Relaxed structures from a DFT study of an O vacancy near the interface of amorphous HfO2 on amorphous Al2O3

They can include metastable forms and reference structures, such as a clean host or a free molecule. Learned potentials proposed many of the starting structures, and made any amorphous part.

A reaction's end (Al52H2Hf40O157, charge +2), relaxed in r2SCAN:
251
Lattice="11 0 0 0 11 0 0 0 23.3476" pbc="T T T"
Al 3.313 7.15 0.037
O 0.753 4.494 0.143
Hf 0.058 6.528 0.25
Hf 1.194 9.471 0.313
Hf 4.688 2.239 0.42
O 9.669 3.069 0.502
O 3.763 5.435 0.537
O 2.435 0.131 0.567
O 7.103 7.231 0.633
Hf 8.166 1.831 0.793
Hf 4.49 9.975 1.034
O 10.037 8.199 1.138
Hf 8.055 8.919 1.053
O 1.757 7.599 1.21
O 4.406 7.812 1.369
O 8.591 10.964 1.464
O 7.486 4.951 1.586
O 0.968 1.893 1.672
Hf 5.38 5.769 1.808
O 6.316 9.802 1.789
O 5.064 3.701 1.939
O 4.415 1.077 2.017
O 10.189 5.596 2.014
Hf 0.049 3.717 2.109
O 0.857 9.896 2.322
O 7.075 1.743 2.62
Hf 2.32 0.674 2.748
O 3.441 9.867 2.811
O 1.681 4.353 2.944
Hf 2.893 7.922 3.13
Hf 10.645 8.399 3.112
O 8.45 9.021 3.147
Hf 8.474 5.251 3.319
O 3.922 6.22 3.328
Hf 7.397 10.866 3.334
O 9.55 3.453 3.533
O 6.599 6.422 3.493
Hf 5.291 2.547 3.624
O 1.131 7.23 3.7
O 3.445 1.815 4.109
O 9.443 6.975 4.15
O 7.092 3.944 4.335
O 8.962 0.522 4.48
O 1.257 0.796 4.453
O 4.549 4.158 4.547
Hf 2.643 4.966 4.493
O 6.315 9.692 4.646
Hf 7.493 7.915 4.708
Hf 8.392 2.479 5.037
O 10.762 9.152 4.983
O 6.456 1.521 5.163
O 3.212 8.157 5.226
Hf 10.743 0.092 5.488
O 1.825 3.448 5.542
Hf 5.828 5.497 5.487
O 7.842 5.999 5.665
O 1.433 6.005 5.915
O 5.784 7.51 5.859
O 4.159 0.202 6.049
Hf 10.584 7.195 6.032
Hf 4.705 9.266 5.969
Hf 2.608 1.587 6.06
O 10.152 5.114 6.14
O 10.282 2.039 6.165
O 8.551 8.634 6.206
O 3.937 5.507 6.572
O 4.299 2.747 6.833
O 1.437 0.004 6.856
O 8.165 3.183 6.892
Hf 0.716 4.198 7.055
Hf 5.646 1.216 7.179
Hf 2.719 7.005 7.237
O 0.973 8.197 7.261
O 6.375 5.035 7.442
O 9.937 10.603 7.424
Hf 8.489 5.127 7.458
O 7.734 0.817 7.562
Hf 7.971 9.827 7.622
O 5.904 10.066 7.628
O 1.627 2.46 7.84
O 9.629 6.985 7.824
O 3.727 8.696 7.823
Hf 9.455 1.81 8.061
Hf 4.758 4.16 8.23
O 10.126 3.836 8.408
O 1.552 5.598 8.4
Hf 0.697 9.914 8.352
O 3.937 0.798 8.664
O 5.94 2.536 8.771
O 3.981 6.082 9.186
O 0.021 0.804 9.378
O 8.533 9.284 9.412
Hf 4.34 9.91 9.383
O 8.416 5.537 9.512
Hf 2.184 1.635 9.619
O 3.306 3.52 9.561
O 2.166 10.411 9.753
Hf 9.509 7.327 9.857
O 0.276 8.508 9.942
O 8.892 2.2 9.978
O 5.882 8.492 10.016
Hf 2.29 5.093 10.191
O 5.863 0.005 10.418
O 0.944 3.658 10.481
Hf 9.568 4.081 10.511
Hf 5.501 2.049 10.714
O 5.551 4.125 10.81
Hf 4.772 7.016 10.797
O 3.5 8.621 10.899
O 10.58 5.97 10.964
Hf 7.308 9.67 11.075
O 3.657 1.572 11.221
Hf 10.173 0.922 11.295
O 8.484 7.913 11.497
Hf 1.508 9.093 11.492
O 1.26 1.408 11.635
O 8.251 0.336 11.759
O 3.235 5.984 11.81
O 8.254 4.402 12.013
O 6.277 6.487 12.035
O 10.21 2.786 12.089
Al 6.537 4.709 12.092
O 10.895 10.14 12.134
Al 0.924 3.187 12.216
O 6.404 2.129 12.584
O 1.232 7.433 12.595
Al 2.739 1.237 12.733
Al 10.809 6.268 12.721
O 0.75 4.804 13.046
Al 7.581 7.346 12.974
O 6.883 9.109 12.978
O 2.114 10.425 13.184
Al 8.077 1.389 13.294
O 2.283 2.921 13.356
O 9.11 6.288 13.504
Al 2.834 6.576 13.517
O 4.224 0.628 13.607
O 9.801 0.798 13.654
O 6.61 4.586 13.868
O 3.582 8.205 13.876
Al 0.271 10.723 13.904
Al 8.394 4.567 13.989
Al 5.583 1.594 14.1
O 8.611 2.832 14.272
O 4.419 5.881 14.346
H 0.354 7.487 14.294
Al 3.588 10.015 14.26
O 6.973 0.524 14.459
H 10.754 7.193 14.632
Al 6.819 9.762 14.638
Al 1.541 4.118 14.669
O 6.78 7.308 14.719
O 0.856 1.222 14.861
Al 10.197 2.157 14.902
O 2.03 5.857 15.013
Al 4.917 7.546 14.958
Al 5.377 4.619 15.098
O 10.784 9.674 15.24
O 5.184 2.812 15.342
O 10.818 3.862 15.283
O 5.167 9.497 15.253
O 8.188 9.223 15.619
O 8.424 5.206 15.796
O 3.041 10.804 15.757
Al 8.143 7.367 15.948
Al 2.173 1.35 16.037
O 2.38 3.199 15.977
O 9.629 1.243 16.31
O 9.882 7.124 16.348
Al 10.218 5.197 16.449
Al 9.293 10.447 16.37
O 4.272 7.33 16.611
Al 0.015 8.484 16.559
O 5.821 4.903 16.845
Al 2.301 6.288 16.771
Al 4.304 10.324 17.008
Al 5.486 2.401 17.119
O 1.603 7.94 17.146
O 5.285 0.729 17.308
O 7.224 2.862 17.321
Al 7.601 4.663 17.305
O 0.734 5.52 17.302
O 7.281 7.185 17.495
O 7.98 0.002 17.594
Al 8.489 1.676 17.555
O 2.484 1.552 17.739
O 10.317 9.735 17.653
Al 2.538 3.397 17.767
Al 5.539 7.621 17.804
O 9.608 4.381 17.944
O 3.187 5.181 17.869
O 5.483 9.34 18.011
O 2.93 10.078 18.201
O 4.406 3.168 18.396
Al 4.89 4.973 18.44
Al 2.095 8.662 18.696
Al 6.836 10.266 18.679
O 1.177 3.554 18.934
Al 0.168 5.048 19
O 7.604 5.13 19.039
O 9.1 2.067 19.127
O 5.267 6.576 19.169
Al 2.671 0.516 19.255
Al 7.987 6.986 19.255
Al 10.683 10.397 19.251
O 9.704 6.895 19.52
O 7.638 8.881 19.482
O 0.845 0.653 19.554
Al 8.816 3.856 19.583
O 0.658 8.996 19.682
O 1.108 6.259 19.958
O 3.044 7.925 19.953
O 6.685 0.443 20.084
Al 0.994 2.326 20.195
O 2.748 2.002 20.284
O 5.361 4.429 20.273
Al 3.979 3.211 20.391
O 9.435 10.799 20.395
Al 8.249 1.291 20.528
O 10.28 4.223 20.535
Al 10.991 7.557 20.461
O 3.758 10.646 20.548
Al 2.679 6.312 20.787
O 7.849 3.065 20.886
Al 5.706 6.094 20.983
O 7.244 6.986 20.983
O 2.984 4.533 21.129
Al 3.972 8.891 21.148
Al 7.245 8.729 21.186
Al 5.274 0.293 21.256
O 5.059 2.239 21.443
O 5.661 9.375 21.513
Al 6.379 3.495 21.652
O 4.314 6.968 21.729
O 0.48 2.407 21.911
Al 9.543 10.636 22.136
O 0.096 8.087 22.181
O 8.463 1.008 22.311
Al 10.379 3.863 22.331
O 6.378 5.104 22.43
O 1.939 6.342 22.448
O 8.394 9.3 22.421
O 9.45 5.541 22.72
O 3.122 8.959 22.8
Al 2.51 4.547 22.903
O 0.096 10.953 22.876
O 5.153 0.347 23.045
O 2.821 2.777 23.241
Al 1.343 1.524 23.274
O 6.613 2.715 23.306
Al 7.783 5.717 23.326

A reaction's end (Al52H2Hf40O157, charge +2), relaxed in HSE06:
251
Lattice="11 0 0 0 11 0 0 0 23.3476" pbc="T T T"
Al 7.781 5.712 0
Al 3.297 7.161 0.047
O 0.749 4.5 0.154
Hf 0.041 6.532 0.274
Hf 1.183 9.48 0.318
Hf 4.686 2.244 0.433
O 9.665 3.062 0.507
O 3.758 5.451 0.535
O 2.42 0.141 0.561
O 7.095 7.23 0.628
Hf 8.159 1.824 0.794
Hf 8.026 8.924 1.048
Hf 4.469 9.986 1.041
O 10.012 8.203 1.142
O 1.75 7.609 1.191
O 4.389 7.831 1.372
O 8.571 10.965 1.463
O 7.453 4.961 1.599
O 0.965 1.912 1.665
Hf 5.347 5.792 1.845
O 6.296 9.814 1.784
O 5.042 3.718 1.941
O 4.393 1.087 2.018
O 10.158 5.59 2.007
Hf 0.025 3.726 2.126
O 0.838 9.905 2.307
O 7.04 1.75 2.597
Hf 2.32 0.709 2.748
O 3.412 9.889 2.805
O 1.647 4.37 2.959
Hf 2.845 7.952 3.136
Hf 10.591 8.454 3.124
O 8.406 9.032 3.141
Hf 8.436 5.264 3.329
O 3.857 6.245 3.308
Hf 7.368 10.882 3.333
O 9.524 3.474 3.541
O 6.571 6.435 3.503
Hf 5.287 2.599 3.641
O 1.077 7.287 3.672
O 3.437 1.874 4.106
O 9.403 6.992 4.145
O 7.073 3.961 4.345
O 1.241 0.855 4.424
O 8.936 0.555 4.452
Hf 2.622 4.98 4.498
O 4.541 4.218 4.568
Hf 7.452 7.923 4.712
O 6.302 9.715 4.661
Hf 8.374 2.498 5.049
O 10.713 9.2 4.979
O 6.439 1.552 5.151
O 3.185 8.197 5.222
Hf 10.732 0.149 5.46
O 1.801 3.486 5.559
Hf 5.8 5.51 5.591
O 7.812 6.023 5.696
O 1.418 6.045 5.88
O 5.752 7.537 5.856
O 4.144 0.245 6.039
Hf 10.514 7.23 6.043
Hf 4.679 9.302 5.98
Hf 2.606 1.643 6.067
O 10.229 2.053 6.156
O 10.143 5.156 6.176
O 8.53 8.633 6.206
O 3.938 5.572 6.663
O 1.396 0.07 6.81
O 4.289 2.81 6.892
O 8.145 3.213 6.899
Hf 0.722 4.255 7.084
Hf 5.622 1.283 7.168
Hf 2.67 7.059 7.21
O 0.917 8.236 7.233
O 9.885 10.638 7.392
O 7.706 0.849 7.543
O 6.367 5.05 7.509
Hf 8.476 5.147 7.49
Hf 7.933 9.858 7.593
O 5.876 10.103 7.604
O 1.598 2.493 7.834
O 9.59 7.004 7.845
O 3.708 8.721 7.835
Hf 9.423 1.838 8.064
Hf 0.625 9.96 8.296
O 10.118 3.846 8.416
Hf 4.771 4.208 8.424
O 1.567 5.643 8.369
O 3.891 0.84 8.629
O 5.918 2.521 8.801
O 10.977 0.831 9.357
O 4.058 6.073 9.39
O 8.415 9.255 9.381
Hf 4.375 9.989 9.359
O 8.44 5.529 9.537
Hf 2.257 1.738 9.583
O 3.203 3.595 9.616
O 2.139 10.389 9.675
Hf 9.477 7.384 9.866
O 0.073 8.722 9.88
O 8.86 2.231 9.989
O 5.798 8.468 10.036
O 5.973 0.029 10.273
Hf 2.212 5.333 10.269
O 0.832 3.863 10.548
Hf 9.577 4.089 10.513
O 2.202 7.355 10.72
Hf 5.623 2.004 10.76
O 5.639 4.036 10.772
Hf 4.472 7.265 10.969
O 10.523 6.075 11.053
Hf 7.253 9.623 11.055
O 3.755 1.551 11.214
O 3.75 9.215 11.2
Hf 10.19 0.883 11.271
Hf 1.63 9.192 11.264
O 1.321 1.463 11.549
O 8.381 7.875 11.497
O 8.283 0.27 11.759
O 8.233 4.449 12.049
Al 6.492 4.787 12.05
O 10.2 2.729 12.098
O 3.351 5.674 12.078
O 6.086 6.526 12.09
O 10.979 10.152 12.119
Al 0.894 3.211 12.188
O 6.461 2.033 12.647
Al 2.775 1.23 12.684
Al 10.575 6.216 12.805
Al 7.457 7.343 12.966
O 6.828 9.095 12.99
O 0.617 4.79 13.173
O 2.14 10.404 13.192
Al 8.101 1.301 13.308
O 2.235 2.908 13.345
H 0.564 7.447 13.275
O 4.224 0.639 13.642
Al 3.162 6.321 13.648
O 8.943 6.304 13.606
O 9.809 0.731 13.697
O 6.539 4.536 13.848
O 3.599 8.047 13.884
Al 0.309 10.671 13.882
Al 8.315 4.506 13.971
Al 5.631 1.523 14.145
Al 3.601 9.994 14.233
O 8.609 2.784 14.284
O 7.002 0.44 14.512
Al 1.464 3.926 14.672
O 4.428 5.76 14.69
Al 6.833 9.677 14.661
H 1.15 6.367 14.824
O 6.728 7.303 14.76
O 0.876 1.205 14.871
Al 10.182 2.083 14.915
O 1.979 5.906 15.036
Al 4.929 7.536 15.08
Al 5.472 4.486 15.216
O 5.144 9.442 15.247
O 10.836 9.627 15.231
O 5.261 2.705 15.439
O 10.817 3.768 15.378
O 8.225 9.145 15.618
O 8.419 5.158 15.817
O 3.08 10.772 15.764
Al 8.209 7.257 15.874
Al 2.2 1.312 16.032
O 2.425 3.191 15.978
O 10.006 7.041 16.177
O 9.659 1.187 16.339
Al 9.299 10.395 16.369
Al 10.243 5.153 16.464
Al 0.034 8.453 16.538
O 4.226 7.314 16.713
O 5.873 4.855 16.926
Al 2.388 6.313 16.955
Al 4.298 10.288 17.041
Al 5.545 2.316 17.218
O 1.61 7.926 17.188
O 0.789 5.494 17.297
O 5.345 0.64 17.442
O 7.271 2.829 17.387
Al 7.646 4.652 17.369
O 7.347 7.116 17.47
Al 8.536 1.636 17.587
O 10.325 9.676 17.65
O 8.002 10.971 17.6
O 2.52 1.529 17.727
Al 2.569 3.359 17.789
Al 5.601 7.57 17.834
O 3.234 5.129 17.942
O 9.628 4.399 17.972
O 5.487 9.28 17.978
O 2.922 10.073 18.214
O 4.438 3.117 18.424
Al 4.946 4.916 18.508
Al 6.785 10.288 18.646
Al 2.088 8.673 18.736
O 1.18 3.527 18.922
Al 0.19 5.03 19.015
O 7.631 5.11 19.096
O 9.148 2.05 19.152
O 5.316 6.543 19.189
Al 10.676 10.378 19.247
Al 2.67 0.51 19.267
Al 8.001 6.98 19.271
O 7.591 8.872 19.448
O 0.84 0.644 19.532
O 9.719 6.905 19.51
Al 8.837 3.835 19.618
O 0.659 8.997 19.711
O 1.127 6.261 19.943
O 3.057 7.915 19.955
O 6.686 0.432 20.089
Al 0.976 2.314 20.197
O 2.732 1.998 20.28
O 5.35 4.415 20.297
Al 3.962 3.201 20.434
O 9.431 10.772 20.392
Al 8.253 1.267 20.532
O 10.304 4.215 20.547
Al 10.996 7.546 20.476
O 3.758 10.643 20.544
Al 2.69 6.309 20.806
O 7.844 3.033 20.875
Al 5.728 6.092 21.006
O 7.256 7.003 20.987
O 2.975 4.531 21.141
Al 7.239 8.746 21.163
Al 3.974 8.886 21.159
Al 5.272 0.286 21.265
O 5.057 2.23 21.449
O 5.655 9.38 21.506
Al 6.387 3.479 21.655
O 4.318 6.965 21.729
O 0.481 2.404 21.914
Al 9.537 10.623 22.136
O 0.075 8.071 22.187
O 8.47 1.002 22.308
Al 10.386 3.864 22.356
O 6.412 5.093 22.408
O 1.932 6.344 22.447
O 8.373 9.305 22.414
O 9.444 5.528 22.727
O 3.116 8.964 22.795
Al 2.505 4.558 22.918
O 0.086 10.946 22.865
O 5.138 0.349 23.046
O 2.825 2.788 23.239
Al 1.343 1.538 23.282
O 6.608 2.709 23.303

A reaction's end (Al52H2Hf40O157, charge +2), relaxed in HSE06:
251
Lattice="11 0 0 0 11 0 0 0 23.3476" pbc="T T T"
Al 3.311 7.15 0.032
O 0.75 4.494 0.141
Hf 0.051 6.525 0.246
Hf 1.187 9.471 0.305
Hf 4.682 2.234 0.41
O 9.667 3.06 0.497
O 3.764 5.434 0.528
O 2.424 0.132 0.56
O 7.116 7.232 0.616
Hf 8.159 1.826 0.779
Hf 8.052 8.918 1.036
Hf 4.486 9.976 1.029
O 10.038 8.2 1.132
O 1.756 7.602 1.199
O 4.399 7.807 1.369
O 8.582 10.963 1.456
O 7.466 4.956 1.581
O 0.968 1.894 1.669
Hf 5.363 5.756 1.815
O 6.315 9.8 1.775
O 5.053 3.691 1.937
O 4.402 1.069 2.006
O 10.177 5.587 2.004
Hf 0.045 3.717 2.104
O 0.849 9.901 2.308
O 7.063 1.733 2.606
Hf 2.318 0.672 2.742
O 3.429 9.861 2.799
O 1.665 4.349 2.955
Hf 2.884 7.917 3.116
Hf 10.632 8.419 3.108
O 8.444 9.018 3.131
Hf 8.468 5.251 3.308
O 3.904 6.212 3.32
Hf 7.404 10.862 3.321
O 9.546 3.458 3.529
O 6.597 6.417 3.495
Hf 5.295 2.542 3.624
O 1.12 7.261 3.687
O 3.448 1.816 4.105
O 9.439 6.978 4.141
O 7.1 3.943 4.332
O 8.966 0.527 4.467
O 1.266 0.788 4.454
O 4.565 4.16 4.543
Hf 2.653 4.941 4.493
O 6.326 9.691 4.64
Hf 7.498 7.913 4.703
Hf 8.396 2.477 5.037
O 10.75 9.157 4.981
O 6.464 1.526 5.163
O 3.225 8.15 5.231
Hf 10.748 0.094 5.489
Hf 5.843 5.495 5.487
O 1.827 3.445 5.557
O 7.852 6 5.663
O 1.44 6.006 5.892
O 5.795 7.51 5.85
Hf 10.57 7.206 6.034
Hf 4.723 9.269 5.969
O 4.167 0.201 6.054
Hf 2.613 1.583 6.058
O 10.273 2.024 6.161
O 10.169 5.13 6.165
O 8.552 8.632 6.202
O 3.951 5.508 6.574
O 4.306 2.739 6.831
O 1.432 0.008 6.856
O 8.187 3.184 6.893
Hf 0.736 4.209 7.072
Hf 5.648 1.215 7.19
Hf 2.72 7.03 7.18
O 0.969 8.198 7.257
O 6.388 5.024 7.431
O 9.94 10.602 7.425
Hf 8.501 5.129 7.461
O 7.738 0.816 7.573
Hf 7.981 9.828 7.619
O 5.914 10.063 7.619
O 1.633 2.459 7.845
O 9.621 6.996 7.83
O 3.739 8.692 7.817
Hf 9.461 1.816 8.063
Hf 4.768 4.161 8.22
O 10.14 3.837 8.413
O 1.599 5.603 8.389
Hf 0.697 9.92 8.359
O 3.953 0.794 8.675
O 5.942 2.54 8.776
O 4.034 6.051 9.22
O 0.027 0.795 9.382
O 8.52 9.274 9.411
Hf 4.345 9.903 9.388
O 8.43 5.535 9.511
Hf 2.194 1.635 9.626
O 3.331 3.505 9.556
O 2.172 10.411 9.751
Hf 9.509 7.331 9.863
O 0.273 8.521 9.945
O 8.919 2.203 9.983
O 5.877 8.496 10.03
Hf 2.333 5.088 10.182
O 5.864 0 10.424
O 0.976 3.67 10.49
Hf 9.577 4.088 10.519
Hf 5.495 2.047 10.718
O 5.555 4.103 10.846
Hf 4.779 7.019 10.819
O 3.493 8.617 10.892
O 10.572 5.974 10.976
Hf 7.31 9.67 11.081
O 3.653 1.567 11.231
Hf 10.181 0.932 11.304
O 8.485 7.917 11.501
Hf 1.51 9.094 11.499
O 1.263 1.412 11.634
O 8.259 0.336 11.758
O 3.233 5.989 11.814
O 8.261 4.401 12.021
O 6.289 6.481 12.041
O 10.226 2.8 12.087
Al 6.548 4.704 12.106
O 10.905 10.147 12.142
Al 0.935 3.195 12.219
O 6.406 2.114 12.59
O 1.228 7.435 12.605
Al 2.736 1.236 12.741
Al 10.814 6.265 12.727
Al 7.588 7.343 12.977
O 6.89 9.103 12.98
O 0.758 4.807 13.057
O 2.118 10.427 13.189
Al 8.073 1.384 13.294
O 2.276 2.915 13.366
O 9.115 6.287 13.512
Al 2.83 6.575 13.523
O 4.219 0.632 13.615
O 9.808 0.809 13.644
O 6.617 4.586 13.877
O 3.58 8.204 13.879
Al 0.27 10.727 13.908
Al 8.4 4.565 13.992
Al 5.586 1.587 14.105
O 8.611 2.829 14.267
O 4.422 5.882 14.346
H 0.363 7.477 14.31
Al 3.59 10.017 14.267
O 6.974 0.512 14.458
H 10.748 7.198 14.638
Al 6.819 9.749 14.639
Al 1.533 4.114 14.676
O 6.782 7.314 14.721
O 0.85 1.217 14.871
Al 10.193 2.156 14.899
O 2.034 5.851 15.019
Al 4.915 7.546 14.96
Al 5.378 4.619 15.098
O 5.164 9.495 15.246
O 10.776 9.675 15.239
O 5.186 2.812 15.339
O 10.81 3.862 15.284
O 8.186 9.22 15.625
O 8.424 5.205 15.803
O 3.044 10.808 15.761
Al 2.17 1.35 16.038
O 2.371 3.194 15.982
Al 8.142 7.367 15.951
O 9.614 1.241 16.3
O 9.878 7.125 16.349
Al 9.29 10.446 16.368
Al 10.211 5.195 16.454
O 4.279 7.328 16.61
Al 0.009 8.486 16.556
O 5.815 4.896 16.844
Al 2.287 6.282 16.773
Al 4.301 10.332 17.012
Al 5.482 2.407 17.116
O 1.596 7.938 17.147
O 5.283 0.736 17.311
O 7.22 2.865 17.319
Al 7.592 4.667 17.307
O 0.725 5.519 17.304
Al 8.479 1.675 17.548
O 7.279 7.175 17.495
O 7.978 0.002 17.593
O 10.322 9.744 17.648
O 2.478 1.549 17.738
Al 2.534 3.394 17.769
Al 5.541 7.621 17.801
O 3.178 5.179 17.862
O 9.609 4.382 17.95
O 5.482 9.342 18.001
O 2.927 10.077 18.202
O 4.398 3.172 18.39
Al 4.878 4.975 18.432
Al 2.088 8.662 18.695
Al 6.833 10.266 18.673
O 1.176 3.553 18.936
Al 0.163 5.042 19.002
O 7.603 5.127 19.038
O 9.09 2.065 19.118
O 5.258 6.574 19.16
Al 10.683 10.4 19.247
Al 2.666 0.516 19.253
Al 7.984 6.981 19.254
O 9.697 6.891 19.528
O 7.632 8.879 19.471
O 0.845 0.653 19.557
Al 8.813 3.851 19.578
O 0.648 8.993 19.676
O 1.103 6.255 19.959
O 3.03 7.927 19.957
O 6.679 0.437 20.082
Al 0.996 2.327 20.195
O 2.748 2.003 20.276
O 5.351 4.429 20.264
Al 3.973 3.216 20.387
O 9.432 10.802 20.385
Al 8.242 1.288 20.516
O 10.275 4.208 20.535
Al 10.988 7.554 20.457
O 3.752 10.645 20.544
Al 2.674 6.313 20.789
O 7.84 3.057 20.872
Al 5.701 6.092 20.971
O 7.231 6.992 20.968
O 2.98 4.536 21.127
Al 3.966 8.891 21.145
Al 5.267 0.288 21.248
Al 7.238 8.732 21.171
O 5.052 2.243 21.439
O 5.654 9.376 21.501
Al 6.375 3.493 21.639
O 4.308 6.967 21.72
O 0.485 2.407 21.91
Al 9.538 10.639 22.122
O 0.094 8.076 22.177
O 8.461 1.009 22.299
Al 10.377 3.858 22.331
O 6.386 5.102 22.408
O 1.936 6.338 22.449
O 8.386 9.306 22.406
O 9.447 5.531 22.72
O 3.124 8.96 22.8
Al 2.508 4.549 22.898
O 0.087 10.946 22.867
O 5.142 0.345 23.034
O 2.819 2.781 23.238
Al 1.341 1.53 23.275
O 6.605 2.712 23.296
Al 7.779 5.711 23.321
